Relaxed structures from a DFT study of an O vacancy holding one H in amorphous Ga-Zn oxide (Ga:Zn = 1:2)

They can include metastable forms and reference structures, such as a clean host or a free molecule. Learned potentials proposed many of the starting structures, and made any amorphous part.

A periodic cell (Ga24HO83Zn48, charge +1), relaxed in HSE06:
156
Lattice="12.5613 0 0 0 12.5613 0 0 0 12.5613" pbc="T T T"
O 4.768 2.602 0.02
Zn 0.5 4.027 0.039
Zn 6.48 3.497 0.335
O 7.717 1.785 0.449
O 2.243 12.15 0.463
O 6.57 9.255 0.73
O 11.298 10.917 0.652
Ga 6.851 11.075 0.703
O 0.597 7.726 0.917
Ga 8.806 6.436 1.007
O 3.128 9.694 0.965
O 5.439 12.171 1.011
O 10.345 7.425 1.13
Zn 4.774 8.76 1.105
O 9.144 4.59 1.21
Zn 3.4 2.63 1.364
Zn 0.64 11.679 1.525
Zn 10.827 3.762 1.594
O 12.373 5.019 1.68
O 8.241 11.77 1.718
Zn 3.753 11.694 1.827
Ga 11.912 6.822 1.935
Ga 10.06 11.434 1.904
Ga 8.341 1.117 2.012
O 4.434 7.171 1.962
Zn 1.692 8.846 2.044
O 6.348 4.26 2.051
O 10.197 0.74 2.21
Zn 5.844 6.052 2.338
O 0.536 0.848 2.486
O 7.791 6.533 2.549
O 3.7 0.995 2.703
Ga 8.069 4.351 2.718
O 2.299 3.18 2.935
O 0.934 10.505 2.994
O 8.037 2.462 3.232
Zn 0.59 4.202 3.29
Ga 11.539 1.279 3.367
Ga 2.051 1.366 3.437
O 11.447 3.109 3.44
O 10.41 10.458 3.381
O 3.798 10.67 3.499
Zn 5.378 0.743 3.671
O 12.047 7.219 3.687
Zn 3.87 7.33 3.771
O 2.084 8.078 3.838
O 7.131 9.732 4.079
H 4.549 10.704 4.096
O 9.032 4.849 4.219
O 4.685 5.522 4.229
Zn 12.066 11.044 4.242
Zn 3.274 4.234 4.27
Zn 8.548 6.74 4.379
Zn 2.245 10.003 4.44
Zn 8.975 10.044 4.543
O 1.519 5.141 4.649
Ga 6.758 11.555 4.577
O 11.433 0.275 4.906
Ga 1.003 6.874 4.857
Zn 10.322 3.66 5.018
O 5.91 1.888 5.137
Ga 7.516 2.724 5.057
Zn 11.375 8.39 5.145
O 1.688 0.995 5.156
O 4.612 8.246 5.311
O 9.469 8.33 5.389
O 6.973 7.047 5.466
Ga 6.314 8.877 5.516
Ga 5.758 5.7 5.706
O 12.55 9.871 5.7
O 8.336 11.597 5.73
O 9.112 2.289 5.794
Zn 9.625 0.422 5.951
O 6.839 4.216 6.043
O 5.721 10.782 5.972
O 3.379 3.425 6.092
O 12.157 6.944 6.241
O 2.196 7.128 6.42
O 2.762 10.165 6.405
Ga 2.549 1.827 6.531
Zn 12.496 0.647 6.619
Zn 5.165 2.634 6.712
O 11.266 4.057 6.697
Ga 3.477 8.4 6.709
Zn 2.832 5.228 6.824
Zn 4.25 11.492 7.018
Ga 10.993 5.814 7.128
Ga 8.763 8.021 7.104
O 9.2 6.228 7.153
Ga 1.03 10.273 7.162
O 3.921 0.86 7.262
O 4.723 5.722 7.269
O 7.145 8.893 7.294
O 10.725 0.887 7.532
Zn 7.953 4.804 7.539
Zn 7.109 11.021 7.544
O 1.107 2.005 7.65
Zn 0.779 7.056 7.942
O 0.79 11.91 7.852
Zn 10.18 2.736 7.95
Zn 0.339 3.727 8.043
O 1.586 5.169 8.286
O 4.228 8.381 8.336
O 5.495 3.111 8.53
O 1.101 8.968 8.474
O 8.575 3.439 8.649
O 9.631 8.639 8.619
O 5.481 11.582 8.593
Zn 6.045 7.83 8.691
O 11.683 6.251 8.774
Ga 5.132 4.876 8.876
O 8.498 11.428 8.945
Zn 1.469 0.675 9.13
Zn 10.291 12.49 9.067
Zn 4.726 0.792 9.175
O 6.744 5.884 9.197
O 11.578 3.243 9.379
Zn 7.122 2.722 9.595
Zn 2.985 8.828 9.712
Zn 10.411 7.338 9.806
Ga 9.305 10.013 9.799
Zn 12.526 9.57 9.881
O 10.988 10.863 9.949
Zn 2.193 5.578 10.101
O 3.06 1.283 10.182
O 3.92 4.753 10.232
Zn 11.34 4.893 10.312
O 6.426 8.794 10.273
Zn 5.584 10.578 10.252
O 6.289 1.183 10.376
Zn 7.921 0.085 10.485
O 9.608 1.099 10.624
O 3.684 10.369 10.641
Ga 7.886 5.547 10.688
O 9.666 5.801 10.656
O 2.165 7.434 10.709
O 0.281 0.641 10.804
Zn 11.455 1.95 10.79
Zn 3.619 3.03 11.01
O 11.721 8.159 11.033
O 7.512 3.855 11.281
O 0.469 5.438 11.29
O 9.088 9.245 11.471
O 0.862 10.274 11.453
O 7.024 11.283 11.467
Zn 11.986 11.621 11.491
Ga 0.655 7.279 11.695
Zn 1.893 1.081 11.844
Ga 7.38 8.57 11.764
Zn 9.109 2.693 11.867
Ga 2.547 10.579 12.004
Zn 5.809 0.953 12.246
O 7.61 6.747 12.161
O 11.09 3.108 12.331
O 2.042 2.916 12.454
Zn 10.762 9.001 12.54
